Relaxed point defects in Bi2SO6 (C2/c)

Each is one defect in a periodic cell, named by the atoms that it adds and removes. Nearby atoms may have rearranged, and its site needn't be the most stable one. Unless it was free, the lattice is the bulk crystal's, which may come from another functional.

O in place of one S atom (Bi20O61S9, charge -3, atomic moments summing to 0.9 μB), loosely relaxed in r2SCAN:
90
Lattice="-7.113 6.3447 -0.0124 -4.7533 -6.3447 -7.8554 -2.3596 -8.4596 7.843" pbc="T T T"
O -5.206 -5.548 -6.98
O -8.858 -1.747 -6.939
O -7.4 -3.607 -6.501
O -5.402 -4.781 -5.88
O -11.307 -1.513 -5.533
O -9.214 0.124 -4.906
O -5.649 -5.529 -4.767
Bi -8.047 -2.293 -4.833
O -9.25 -4.14 -4.748
O -12.719 -3.25 -4.696
Bi -8.09 -6.398 -4.613
Bi -3.653 -2.22 -3.477
O -6.173 -3.218 -3.259
Bi -10.839 -0.035 -3.328
Bi -10.883 -4.17 -3.191
O -6.239 1.043 -3.15
O -6.272 -7.406 -3.135
O -9.777 -6.476 -2.998
O -9.95 -2.164 -2.911
O -9.786 2.028 -2.845
O -7.657 -4.853 -2.336
O -7.774 -9.04 -2.245
O -7.713 -0.602 -2.231
O -7.717 3.694 -2.207
S -6.472 -4.027 -2.057
S -6.551 -8.274 -1.963
S -6.517 0.214 -1.959
S -6.584 -12.446 -1.901
O -5.39 -9.127 -1.691
O -12.442 -6.85 -1.715
O -5.296 -4.844 -1.722
O -5.332 -0.615 -1.654
O -10.416 -8.476 -0.965
O -10.207 -4.293 -1.024
O -10.327 -0.05 -0.976
O -6.753 -3.133 -0.917
O -3.198 -2.2 -0.914
O -6.769 -7.407 -0.788
Bi -2.231 -0.006 -0.757
O -6.773 1.109 -0.812
O -6.861 -11.675 -0.677
Bi -9.248 -6.301 -0.729
Bi -9.307 -2.081 -0.674
Bi -9.25 2.146 -0.649
Bi -9.443 -10.649 -0.491
Bi -12.142 -8.289 0.615
Bi -4.88 -6.323 0.599
Bi -4.906 -2.133 0.586
O -7.474 -5.266 0.728
Bi -4.758 2.076 0.724
O -7.507 -9.628 0.759
O -7.371 -1.069 0.805
O -7.41 3.179 0.817
Bi -4.964 -10.711 0.9
O -10.832 -6.191 0.855
O -3.883 -4.158 0.932
O -3.893 0.038 0.935
O -3.8 -8.23 0.974
O -8.847 -3.516 1.629
O -8.911 -7.928 1.696
O -8.853 0.581 1.703
O -1.835 -1.594 1.75
S -7.718 -8.737 1.93
S -7.712 -4.408 1.912
S -7.62 -0.185 1.96
S -7.715 3.986 2.007
O -6.51 -7.938 2.164
O -6.479 -3.648 2.197
O -6.454 0.67 2.195
O -5.674 -12.06 2.524
O -4.452 -6.194 2.913
O -4.408 -2.025 2.943
O -11.337 -3.841 2.973
O -7.926 -9.631 3.099
O -8.023 -5.268 3.061
Bi -10.668 -6.37 3.217
O -7.822 -1.013 3.169
Bi -3.286 -8.268 3.264
Bi -3.434 -4.204 3.287
Bi -6.162 -6.337 4.525
Bi -6.074 -2.107 4.631
O -8.621 -3.103 4.702
O -5.047 -8.451 4.825
O -1.674 -5.209 4.796
O -5.085 -4.337 4.831
O -2.972 -6.993 5.682
S -8.863 -3.971 5.871
O -7.676 -4.803 6.109
O -5.661 -6.477 6.739
O -9.087 -3.107 7.054

O in place of one S atom (Bi20O61S9, charge -5, atomic moments summing to 0.9 μB), relaxed in r2SCAN:
90
Lattice="-7.113 6.3447 -0.0124 -4.7533 -6.3447 -7.8554 -2.3596 -8.4596 7.843" pbc="T T T"
O -8.84 -1.931 -7.012
O -5.729 -5.939 -6.802
O -7.3 -3.784 -6.175
O -11.352 -1.438 -5.508
Bi -7.133 -5.602 -5.039
O -9.223 0.102 -4.981
O -9.339 -4.067 -4.79
Bi -8.209 -2.168 -4.766
O -12.553 -3.324 -4.647
O -5.18 -4.947 -4.199
Bi -4.191 -3.009 -3.777
Bi -10.836 -0.066 -3.35
Bi -10.804 -4.317 -3.18
O -6.241 1.018 -3.156
O -6.073 -7.397 -3.114
O -6.614 -3.028 -3.079
O -9.941 -6.458 -2.873
O -9.762 -2.308 -2.875
O -9.79 1.925 -2.89
O -7.617 -8.995 -2.21
O -7.623 -4.992 -2.237
O -7.807 -0.481 -2.154
O -7.754 3.672 -2.213
S -6.539 -12.456 -1.92
S -6.39 -8.23 -1.943
S -6.713 -3.904 -1.882
S -6.532 0.235 -1.937
O -5.244 -9.095 -1.627
O -12.487 -6.972 -1.645
O -5.416 -0.67 -1.642
O -5.378 -4.375 -1.501
O -10.367 -8.604 -0.983
Bi -2.348 -0.15 -0.966
O -3.339 -6.265 -0.877
O -10.118 -4.318 -0.93
O -6.736 -11.536 -0.791
O -6.627 -7.342 -0.785
Bi -9.197 -6.39 -0.764
O -7.22 -3.095 -0.773
O -3.213 -2.246 -0.828
O -6.703 1.173 -0.804
Bi -9.384 -2.074 -0.668
Bi -9.392 -10.619 -0.639
Bi -2.183 -4.211 -0.623
Bi -12.082 -8.338 0.566
Bi -4.933 -6.221 0.701
Bi -4.839 -2.07 0.736
O -7.441 -1.032 0.75
Bi -4.77 2.072 0.719
O -7.279 -13.373 0.807
O -7.234 -9.578 0.805
O -10.794 -6.297 0.796
O -7.556 -5.298 0.753
Bi -11.969 -4.316 0.788
O -3.815 -0.003 0.818
O -7.325 3.169 0.857
O -3.806 -4.107 1.024
O -3.986 -8.194 1.054
O -8.933 -8.063 1.572
O -8.886 -3.472 1.586
O -8.847 0.63 1.73
S -7.688 -8.749 1.94
S -7.817 -4.424 1.915
O -1.867 -1.768 1.877
S -7.647 -0.197 1.941
S -7.677 3.932 2.062
O -6.44 0.595 2.198
O -5.621 -12.181 2.285
O -6.635 -7.804 2.312
O -6.564 -3.741 2.266
O -11.298 -3.971 2.913
O -4.461 -6.071 2.963
O -8.231 -5.274 3.04
O -4.484 -2.182 2.969
O -7.987 -9.678 3.056
Bi -10.634 -6.328 3.142
O -7.862 -1.077 3.11
Bi -3.409 -8.352 3.257
Bi -3.37 -4.116 3.318
Bi -6.152 -6.292 4.516
Bi -6.06 -2.042 4.542
O -5.154 -8.284 4.698
O -8.704 -3.099 4.685
O -8.626 1.016 4.713
O -4.979 -4.312 4.989
O -3.004 -6.9 5.717
S -8.913 -3.968 5.856
O -7.712 -4.776 6.089
O -5.65 -6.414 6.772
O -9.148 -3.111 7.038

O in place of one S atom (Bi20O61S9, charge -7, atomic moments summing to 0.8 μB), loosely relaxed in r2SCAN:
90
Lattice="-7.113 6.3447 -0.0124 -4.7533 -6.3447 -7.8554 -2.3596 -8.4596 7.843" pbc="T T T"
O -9.025 -2.082 -6.985
O -7.437 -4.125 -6.178
O -11.299 -1.429 -5.55
Bi -7.97 -2.231 -5.001
O -9.25 0.064 -4.966
Bi -7.485 -5.887 -4.788
O -9.431 -3.964 -4.727
O -12.655 -3.201 -4.688
O -5.494 -5.442 -4.526
Bi -3.885 -6.27 -3.394
Bi -3.569 -2.168 -3.34
O -6.193 -3.096 -3.188
O -6.185 -7.516 -3.052
Bi -10.891 -4.219 -3.123
O -6.186 1.006 -3.145
O -9.922 -6.452 -2.843
O -9.728 1.934 -2.76
O -10.136 -2.203 -2.697
O -7.629 -4.845 -2.413
O -7.702 3.539 -2.405
O -7.718 -0.598 -2.256
O -7.867 -8.928 -2.118
S -6.686 -12.386 -2.042
S -6.512 -3.948 -2.033
S -6.51 0.181 -1.965
S -6.561 -8.288 -1.861
O -5.315 -4.724 -1.653
O -12.576 -6.723 -1.584
O -5.348 -0.666 -1.641
O -5.524 -9.258 -1.534
O -7.174 -11.476 -1.009
O -10.477 -8.538 -0.938
O -10.191 -4.353 -0.942
O -6.909 -3.126 -0.89
O -3.158 -2.285 -0.9
O -3.246 -6.302 -0.797
O -6.771 1.081 -0.825
O -6.716 -7.336 -0.742
Bi -9.334 -6.367 -0.704
Bi -2.172 0.108 -0.746
Bi -9.448 -2.121 -0.64
Bi -9.266 2.065 -0.612
Bi -9.516 -10.472 -0.44
O -7.438 -13.855 0.225
Bi -12.381 -8.351 0.647
Bi -4.812 -2.087 0.649
Bi -4.917 -6.237 0.665
O -7.596 -5.256 0.731
O -7.239 -9.481 0.831
O -7.323 -1.078 0.808
O -3.819 -0.081 0.846
Bi -4.804 1.999 0.816
Bi -5.322 -11.135 0.928
O -10.925 -6.402 0.896
O -7.3 3.155 0.862
O -3.948 -8.187 0.96
O -3.825 -4.123 1.008
O -6.761 -12.939 1.153
O -8.9 -3.489 1.685
O -1.769 -1.588 1.705
O -8.825 0.545 1.724
O -8.853 -7.998 1.775
S -7.791 -4.423 1.929
S -7.569 -8.657 2.005
S -7.604 -0.231 1.971
S -7.656 3.996 2.003
O -6.534 -3.714 2.21
O -6.501 -7.69 2.266
O -6.447 0.621 2.256
O -5.628 -12.128 2.843
O -4.433 -6.121 2.931
O -4.466 -2.118 2.938
O -4.309 -10.183 2.972
O -8.108 -5.299 3.064
O -7.668 -9.577 3.161
Bi -3.351 -8.304 3.157
O -7.819 -1.094 3.152
Bi -10.671 -6.449 3.257
Bi -3.436 -4.124 3.287
Bi -6.114 -6.27 4.558
O -1.59 -5.261 4.618
O -8.667 -3.132 4.639
Bi -6.012 -2.06 4.554
O -5.08 -8.396 4.777
O -5.044 -4.294 4.836
O -2.99 -6.988 5.434
S -8.9 -4.072 5.745
O -7.687 -4.862 5.992
O -5.636 -6.455 6.784
O -9.212 -3.307 6.954

Bi in place of one O atom (Bi21O59S10, charge +1), loosely relaxed in r2SCAN:
90
Lattice="-7.113 6.3447 -0.0124 -4.7533 -6.3447 -7.8554 -2.3596 -8.4596 7.843" pbc="T T T"
O -8.716 -2.039 -6.913
O -6.468 -3.437 -6.433
S -5.257 -4.255 -6.142
O -11.391 -1.299 -5.542
O -9.224 -4.093 -5.045
O -8.976 0.066 -4.951
Bi -8.643 -6.361 -4.764
O -12.66 -3.183 -4.749
Bi -8.077 -2.213 -4.715
Bi -5.78 -5.725 -4.186
O -6.756 -7.677 -3.255
Bi -3.659 -2.102 -3.277
Bi -10.906 -4.168 -3.205
O -6.177 -3.544 -3.24
O -6.258 1.1 -3.172
Bi -10.226 -0.085 -3.059
O -10.002 -6.467 -2.89
O -9.606 -2.397 -2.944
O -9.677 2.068 -2.91
O -7.727 -0.6 -2.313
O -7.706 3.653 -2.208
O -7.781 -4.9 -2.131
S -6.49 -12.477 -1.979
O -7.716 -9.383 -2.041
S -6.65 -8.374 -1.963
S -6.526 0.212 -2.023
S -6.582 -4.098 -1.879
O -5.305 -8.973 -1.801
O -5.353 -0.627 -1.762
O -12.482 -7.045 -1.688
O -5.435 -4.894 -1.431
O -10.372 -8.588 -0.953
O -10.356 -4.314 -0.965
O -6.842 -2.997 -0.964
O -3.233 -2.22 -0.983
O -6.862 -7.427 -0.869
O -6.69 -11.59 -0.815
O -6.803 1.055 -0.836
Bi -9.292 -10.574 -0.711
Bi -9.337 -6.353 -0.681
O -10.193 -0.045 -0.726
Bi -2.232 0.003 -0.707
Bi -9.228 2.176 -0.584
Bi -9.26 -2.168 -0.516
Bi -4.981 2.134 0.513
O -7.387 -13.672 0.596
Bi -12.019 -8.469 0.617
Bi -12.034 -4.22 0.644
Bi -4.942 -2.193 0.606
Bi -4.876 -6.363 0.705
O -7.489 -5.264 0.698
O -7.459 -9.502 0.758
O -7.434 -1.087 0.784
O -3.99 0.02 0.776
O -7.312 3.261 0.791
O -10.983 -6.215 0.946
O -3.843 -8.354 1.019
O -3.853 -4.152 0.984
O -8.862 -7.809 1.682
O -8.933 -3.618 1.662
O -1.836 -1.548 1.668
O -8.814 0.648 1.715
S -7.728 -4.45 1.898
O -6.415 -11.897 1.998
S -7.689 -8.669 1.95
S -7.667 -0.226 1.967
S -7.705 4.063 1.968
O -6.476 -7.877 2.24
O -6.543 -3.642 2.188
O -6.435 0.545 2.237
O -4.55 -2.184 2.916
O -4.397 -6.229 2.951
O -11.474 -4.116 2.973
O -7.958 -9.545 3.112
O -7.987 -5.334 3.056
O -7.944 -1.104 3.124
Bi -10.357 -6.337 3.186
Bi -3.399 -4.214 3.283
Bi -10.452 -2.121 3.273
Bi -6.115 -6.327 4.538
Bi -6.221 -2.157 4.614
O -8.612 -3.176 4.679
O -8.518 1.046 4.694
O -5.106 -4.349 4.849
O -5.05 -8.577 4.885
O -2.985 -6.865 5.586
S -8.863 -4.008 5.881
O -7.667 -4.843 6.131
O -5.616 -6.478 6.815
O -9.069 -3.122 7.036

Bi in place of one O atom (Bi21O59S10, charge +3), loosely relaxed in r2SCAN:
90
Lattice="-7.113 6.3447 -0.0124 -4.7533 -6.3447 -7.8554 -2.3596 -8.4596 7.843" pbc="T T T"
O -5.105 -5.319 -7.065
O -8.591 -2.029 -6.974
O -6.542 -3.631 -6.159
S -5.342 -4.458 -5.883
O -11.206 -1.436 -5.599
O -9.142 -4.167 -4.951
O -9.118 0.095 -4.966
O -5.589 -5.318 -4.708
O -12.574 -3.187 -4.684
Bi -8.033 -2.208 -4.676
Bi -8.117 -6.356 -4.543
Bi -10.752 -0.247 -3.53
Bi -3.666 -1.953 -3.354
Bi -10.787 -4.278 -3.277
O -6.54 -3.233 -3.178
O -6.187 1.044 -3.165
O -6.234 -7.326 -3.13
O -9.865 -6.519 -3.027
O -9.801 -2.225 -3.008
O -9.807 1.922 -2.843
O -8.294 -4.751 -2.447
O -7.698 -9.036 -2.295
O -7.792 -0.475 -2.221
O -7.602 3.547 -2.164
S -6.513 -12.475 -1.987
S -6.518 -8.208 -1.969
S -7.025 -4.069 -2.018
S -6.499 0.179 -2.017
O -12.388 -6.899 -1.755
O -5.387 -0.733 -1.734
O -5.332 -9.012 -1.645
Bi -4.411 -4.341 -1.315
O -10.321 -8.544 -1.01
O -3.653 -6.33 -0.969
O -3.127 -2.306 -1.012
O -10.387 -4.271 -0.895
O -7.351 -3.105 -0.908
O -6.771 -11.629 -0.803
O -6.848 -7.327 -0.816
O -6.62 1.085 -0.809
Bi -9.226 -10.51 -0.721
Bi -9.327 -6.334 -0.663
Bi -9.435 -2.137 -0.655
Bi -2.087 0.045 -0.664
Bi -8.651 2.235 -0.593
Bi -11.979 -8.484 0.589
Bi -4.779 2.1 0.646
O -7.519 -5.269 0.737
Bi -12.078 -4.3 0.658
O -7.449 -9.492 0.767
Bi -4.95 -1.957 0.802
O -7.489 -1.067 0.75
O -7.189 3.172 0.844
Bi -5.121 -6.576 0.908
O -4.019 -4.1 0.86
O -3.786 0.045 0.945
O -10.965 -6.248 0.975
O -4.002 -8.425 1.087
O -8.95 -3.564 1.646
O -8.815 0.726 1.628
O -8.93 -7.849 1.687
O -1.717 -1.613 1.667
S -7.765 -4.411 1.923
S -7.684 -0.191 1.923
S -7.756 -8.692 1.963
S -7.61 4.023 2.014
O -6.505 -12.099 2.22
O -6.563 -3.614 2.216
O -6.432 0.543 2.193
O -6.561 -7.887 2.328
O -4.427 -1.998 2.927
O -4.347 -6.279 3.025
O -11.471 -4.17 3.01
O -8.02 -9.592 3.103
O -8.045 -5.295 3.075
O -8.004 -1.022 3.103
Bi -10.441 -6.388 3.213
Bi -3.352 -4.28 3.272
Bi -10.384 -2.156 3.271
Bi -6.071 -6.3 4.616
Bi -6.139 -2.092 4.558
O -1.573 -5.25 4.691
O -8.62 -3.199 4.7
O -4.977 -4.327 4.85
O -5.042 -8.519 4.87
O -2.918 -7.009 5.619
S -8.773 -4.025 5.898
O -7.562 -4.815 6.143
O -5.48 -6.463 6.85
O -9.051 -3.173 7.062

Bi in place of one O atom (Bi21O59S10, charge +5), relaxed in r2SCAN:
90
Lattice="-7.113 6.3447 -0.0124 -4.7533 -6.3447 -7.8554 -2.3596 -8.4596 7.843" pbc="T T T"
O -5.181 -5.299 -7.119
O -8.662 -1.96 -6.917
O -6.608 -3.628 -6.158
S -5.399 -4.477 -5.908
S -12.131 -2.249 -5.839
O -11.156 -1.164 -5.668
O -9.113 -4.195 -4.903
O -5.685 -5.375 -4.767
Bi -8.143 -6.357 -4.613
Bi -8.053 -2.322 -4.631
O -12.374 -2.87 -4.539
O -9.508 0.662 -4.109
Bi -3.756 -1.998 -3.358
Bi -4.252 -6.934 -3.339
Bi -10.846 -4.352 -3.316
O -6.282 -3.173 -3.217
O -6.617 -7.444 -3.089
O -9.83 -2.3 -3.077
O -6.171 1.088 -3.138
O -9.799 -6.47 -2.97
O -7.703 -4.835 -2.229
O -7.49 -0.683 -2.221
O -7.783 -9.233 -2.084
Bi -8.935 0.97 -2.129
O -7.783 3.585 -2.134
S -6.527 -12.485 -2.003
S -6.464 -4.045 -2.022
S -6.25 0.189 -1.994
S -6.67 -8.311 -1.879
O -5.265 -4.891 -1.848
O -5.096 -0.668 -1.816
O -5.358 -8.973 -1.734
O -12.467 -7.006 -1.71
O -10.324 -0.306 -1.197
O -10.371 -8.554 -1.061
O -10.419 -4.374 -1.026
O -3.334 -2.118 -0.879
O -6.81 -11.659 -0.809
Bi -9.251 -6.324 -0.785
O -6.644 -3.179 -0.839
O -6.514 0.959 -0.77
O -6.886 -7.441 -0.713
Bi -2.145 0.087 -0.741
Bi -9.309 -10.56 -0.645
Bi -9.328 -2.356 -0.625
Bi -2.161 -3.508 0.167
Bi -12.063 -8.459 0.351
Bi -5.041 -10.597 0.567
Bi -4.762 2.054 0.609
Bi -4.967 -6.403 0.687
O -7.279 -5.298 0.747
Bi -5.104 -1.988 0.708
O -7.7 -1.011 0.706
O -7.469 -9.578 0.82
O -3.898 -8.4 0.882
O -10.986 -6.24 0.876
O -3.758 0.05 0.914
O -6.92 3.132 1.027
O -4.022 -3.977 1.11
O -8.943 -3.756 1.533
O -1.595 -1.728 1.54
O -8.924 -7.931 1.764
O -8.871 0.808 1.751
S -7.667 -4.436 1.875
S -7.788 -0.185 1.932
S -7.66 -8.667 1.96
O -6.486 -7.787 2.119
O -6.571 -12.12 2.21
O -6.593 -3.502 2.217
O -6.478 0.453 2.188
O -4.426 -6.202 2.895
Bi -10.31 -6.109 2.892
O -11.511 -4.181 2.868
O -4.451 -2.004 2.973
O -7.95 -5.302 3.052
O -8.106 -1.067 3.076
O -7.772 -9.495 3.199
Bi -3.356 -8.445 3.233
Bi -3.457 -4.208 3.38
Bi -6.124 -6.28 4.522
Bi -6.169 -2.104 4.501
O -8.751 -3.223 4.648
O -5.085 -8.573 4.745
O -8.556 1.088 4.71
O -5.132 -4.286 4.832
O -2.969 -6.936 5.506
S -8.904 -4.074 5.84
O -7.701 -4.89 6.05
O -5.529 -6.437 6.779
O -9.061 -3.193 7.042

Bi in place of one O atom (Bi21O59S10, charge -1), loosely relaxed in r2SCAN:
90
Lattice="-7.113 6.3447 -0.0124 -4.7533 -6.3447 -7.8554 -2.3596 -8.4596 7.843" pbc="T T T"
O -5.01 -5.277 -7.017
O -8.658 -2.123 -6.908
O -6.609 -3.691 -6.187
S -5.382 -4.457 -5.852
S -12.181 -2.197 -5.823
O -11.108 -1.247 -5.442
O -8.652 0.04 -5.197
O -9.278 -4.154 -4.946
O -5.678 -5.342 -4.713
O -12.474 -3.078 -4.677
Bi -8.166 -6.306 -4.639
Bi -8.118 -2.078 -4.639
Bi -3.871 -1.851 -3.425
Bi -10.855 -4.269 -3.328
O -6.731 -7.56 -3.194
O -6.137 -3.202 -3.111
O -6.244 1.06 -3.12
Bi -4.232 -6.868 -3.023
O -9.809 -6.446 -2.978
O -9.856 -2.267 -2.951
Bi -9.848 1.868 -2.93
O -7.848 -4.648 -2.259
O -7.892 -9.311 -2.164
O -7.673 -0.675 -2.248
O -7.65 3.685 -2.161
S -6.493 -12.466 -2.032
S -6.79 -8.369 -1.96
S -6.536 -4.022 -1.957
S -6.575 0.242 -1.924
O -12.362 -6.877 -1.799
O -5.508 -9.054 -1.731
O -5.537 -5.061 -1.652
O -5.339 -0.489 -1.541
O -10.303 -8.557 -0.967
O -10.391 -4.245 -0.937
O -10.518 -0.381 -0.922
O -6.786 -11.646 -0.846
O -7.028 -7.458 -0.834
O -6.684 -3.139 -0.787
O -3.217 -2.058 -0.823
O -6.933 1.129 -0.804
Bi -9.318 -10.647 -0.664
Bi -9.307 -6.265 -0.721
Bi -9.31 -2.197 -0.647
Bi -2.091 -0.018 -0.639
Bi -2.078 -3.909 -0.212
Bi -11.939 -8.43 0.638
Bi -4.957 -2.042 0.638
Bi -4.872 2.081 0.625
Bi -4.949 -10.567 0.692
O -7.465 -9.654 0.679
Bi -4.931 -6.421 0.664
O -7.346 -5.246 0.763
O -7.438 -1.08 0.8
O -11.041 -6.23 0.857
O -6.924 3.345 0.914
O -4.017 -4.239 0.955
O -10.947 -2.106 1.005
O -3.821 0.053 0.973
O -8.678 -7.701 1.347
O -1.554 -1.519 1.655
O -8.926 0.539 1.735
S -7.731 -8.722 1.788
O -8.858 -3.731 1.795
S -7.566 -4.427 1.966
S -7.693 -0.237 1.978
O -6.459 -8.128 2.235
O -6.46 -3.492 2.195
O -6.528 0.629 2.224
O -6.621 -12.011 2.308
O -4.423 -10.418 2.914
O -8.31 -9.486 2.903
Bi -10.106 -6.388 2.99
O -4.395 -6.302 2.958
O -4.395 -1.99 2.951
O -7.63 -5.323 3.138
O -7.89 -1.097 3.161
Bi -3.439 -4.295 3.255
Bi -10.399 -2.201 3.257
Bi -6.042 -6.416 4.611
Bi -6.081 -2.099 4.578
O -1.539 -5.231 4.653
O -8.5 -3.207 4.681
O -5.076 -4.414 4.824
O -4.893 -8.564 4.945
O -2.886 -6.994 5.544
S -8.791 -3.994 5.902
O -7.615 -4.84 6.201
O -5.499 -6.483 6.854
O -9.024 -3.062 7.018

Bi in place of one O atom (Bi21O59S10, charge -3), relaxed in r2SCAN:
90
Lattice="-7.113 6.3447 -0.0124 -4.7533 -6.3447 -7.8554 -2.3596 -8.4596 7.843" pbc="T T T"
O -4.79 -5.245 -6.966
O -8.622 -2.08 -7.032
O -6.466 -3.704 -6.245
S -5.257 -4.425 -5.825
S -12.402 -2.225 -5.837
O -11.167 -1.466 -5.532
O -9.257 -4.082 -5.046
O -9.145 0.17 -5.038
O -5.563 -5.319 -4.699
Bi -8.225 -2.102 -4.651
O -5.626 -9.401 -4.645
Bi -8.214 -6.353 -4.618
O -6.842 -3.329 -3.403
Bi -10.836 -4.184 -3.289
Bi -10.748 0.061 -3.288
O -6.091 1.048 -3.207
O -6.36 -7.254 -3.095
O -13.1 -5.289 -3.115
Bi -3.602 -2.209 -3.052
O -9.546 1.961 -3.134
O -10.05 -6.552 -3.026
O -9.824 -2.175 -2.969
O -8.66 -4.684 -2.547
O -7.68 -0.546 -2.397
O -7.66 3.501 -2.261
O -7.653 -9.082 -2.223
S -7.25 -4.176 -2.222
S -6.419 0.137 -2.088
S -6.432 -12.465 -1.974
S -6.54 -8.165 -1.951
O -5.309 -0.812 -1.871
O -5.288 -8.885 -1.675
O -12.487 -7.073 -1.628
Bi -4.777 -4.356 -1.26
O -7.425 -3.219 -1.072
O -10.308 -8.543 -1.022
O -10.664 -4.464 -0.969
O -2.965 -1.832 -0.889
O -10.158 -0.185 -0.889
O -6.548 0.933 -0.864
O -6.73 -11.592 -0.824
O -6.886 -7.346 -0.767
Bi -9.499 -6.376 -0.767
Bi -9.298 -10.587 -0.691
Bi -9.43 -2.2 -0.638
Bi -2.053 0.144 -0.608
Bi -9.152 1.908 -0.504
Bi -12.049 -8.481 0.624
Bi -4.708 -2.124 0.578
Bi -4.911 2.148 0.603
O -7.593 -1.128 0.691
Bi -5.005 -10.649 0.752
O -7.382 -9.573 0.808
Bi -5.091 -6.569 0.791
O -7.395 -5.384 0.824
O -11.074 -6.349 0.911
O -7.369 3.236 0.885
O -4.007 -8.533 1.038
O -3.746 0.255 0.987
O -3.32 -3.682 1.28
O -8.887 -7.921 1.624
O -8.815 -3.662 1.673
O -1.651 -1.315 1.738
O -8.888 0.572 1.78
S -7.59 -4.432 1.932
S -7.702 -0.304 1.907
S -7.743 -8.767 1.99
O -6.396 -3.581 2.079
O -6.471 0.475 2.106
O -6.522 -11.981 2.411
O -6.563 -7.955 2.376
O -4.462 -6.111 2.902
O -11.334 -4.206 2.98
O -8.09 -9.652 3.104
O -7.904 -1.176 3.079
Bi -10.361 -6.363 3.198
O -7.759 -5.197 3.184
O -4.338 -2.069 3.17
Bi -10.457 -2.194 3.28
Bi -3.239 -4.178 3.367
Bi -6.128 -2.212 4.542
Bi -6.031 -6.329 4.574
O -8.763 -3.138 4.681
O -4.916 -8.47 4.909
O -5.062 -4.325 4.941
O -2.919 -6.806 5.487
S -8.934 -4.025 5.858
O -7.662 -4.707 6.122
O -5.578 -6.347 6.845
O -9.262 -3.172 7.016

Bi in place of one O atom (Bi21O59S10, charge +2, atomic moments summing to 0.8 μB), loosely relaxed in r2SCAN:
90
Lattice="-7.113 6.3447 -0.0124 -4.7533 -6.3447 -7.8554 -2.3596 -8.4596 7.843" pbc="T T T"
O -8.741 -2.038 -6.894
O -6.52 -3.474 -6.391
S -5.308 -4.306 -6.142
O -11.609 -1.128 -5.472
O -9.214 -4.131 -5.008
O -8.956 0.06 -4.91
Bi -8.588 -6.383 -4.752
O -12.606 -3.197 -4.728
Bi -8.048 -2.225 -4.731
Bi -5.627 -5.805 -4.098
O -6.744 -7.689 -3.27
O -6.194 -3.523 -3.263
Bi -3.687 -2.09 -3.29
Bi -10.88 -4.191 -3.217
O -6.264 1.118 -3.165
O -9.948 -6.462 -2.96
Bi -10.086 -0.126 -2.974
O -9.616 -2.372 -2.948
O -9.627 2.036 -2.852
O -7.739 -0.586 -2.314
O -7.799 -4.881 -2.159
O -7.704 3.687 -2.175
O -7.757 -9.356 -2.05
S -6.515 -12.471 -2
S -6.663 -8.379 -1.955
S -6.536 0.236 -2.014
S -6.586 -4.096 -1.914
O -5.334 -8.996 -1.78
O -5.374 -0.618 -1.756
O -12.459 -6.981 -1.717
O -5.442 -4.927 -1.505
O -6.813 -3.02 -0.958
O -3.269 -2.213 -1.014
O -10.385 -8.577 -0.948
O -6.874 -7.416 -0.877
O -10.354 -4.319 -0.948
O -6.749 -11.595 -0.834
O -6.819 1.074 -0.831
Bi -9.303 -10.568 -0.723
Bi -9.333 -6.345 -0.671
O -10.131 -0.04 -0.719
Bi -2.228 0.015 -0.728
Bi -2.112 -4.107 -0.561
Bi -9.243 -2.219 -0.445
Bi -4.964 2.116 0.541
O -7.461 -13.689 0.566
Bi -12.007 -8.459 0.608
Bi -4.957 -2.167 0.587
O -7.467 -9.514 0.75
Bi -4.871 -6.354 0.691
O -7.475 -5.262 0.691
Bi -12.051 -4.254 0.653
O -7.454 -1.078 0.79
O -3.961 0.018 0.828
O -10.976 -6.228 0.945
O -7.149 3.344 0.852
O -3.844 -8.364 1.01
O -3.904 -4.159 0.967
O -1.942 -1.758 1.617
O -8.856 -7.799 1.668
O -8.919 -3.614 1.657
O -8.799 0.683 1.74
S -7.684 -8.662 1.934
S -7.714 -4.453 1.898
O -6.451 -11.964 1.995
S -7.664 -0.211 1.976
S -7.737 4.058 1.99
O -6.468 -7.876 2.211
O -6.531 -3.646 2.194
O -6.416 0.538 2.233
O -4.381 -6.229 2.933
O -4.588 -2.083 2.909
O -7.983 -5.339 3.049
O -11.489 -4.13 2.962
O -7.955 -9.528 3.107
O -7.944 -1.089 3.133
Bi -10.344 -6.332 3.185
Bi -3.39 -4.249 3.263
Bi -10.455 -2.133 3.277
Bi -6.115 -6.316 4.536
Bi -6.239 -2.129 4.582
O -8.599 -3.184 4.658
O -8.583 1.068 4.669
O -5.093 -4.344 4.836
O -5.073 -8.582 4.86
O -2.977 -6.916 5.568
S -8.84 -3.991 5.879
O -7.655 -4.842 6.129
O -5.611 -6.493 6.797
O -9.024 -3.083 7.022
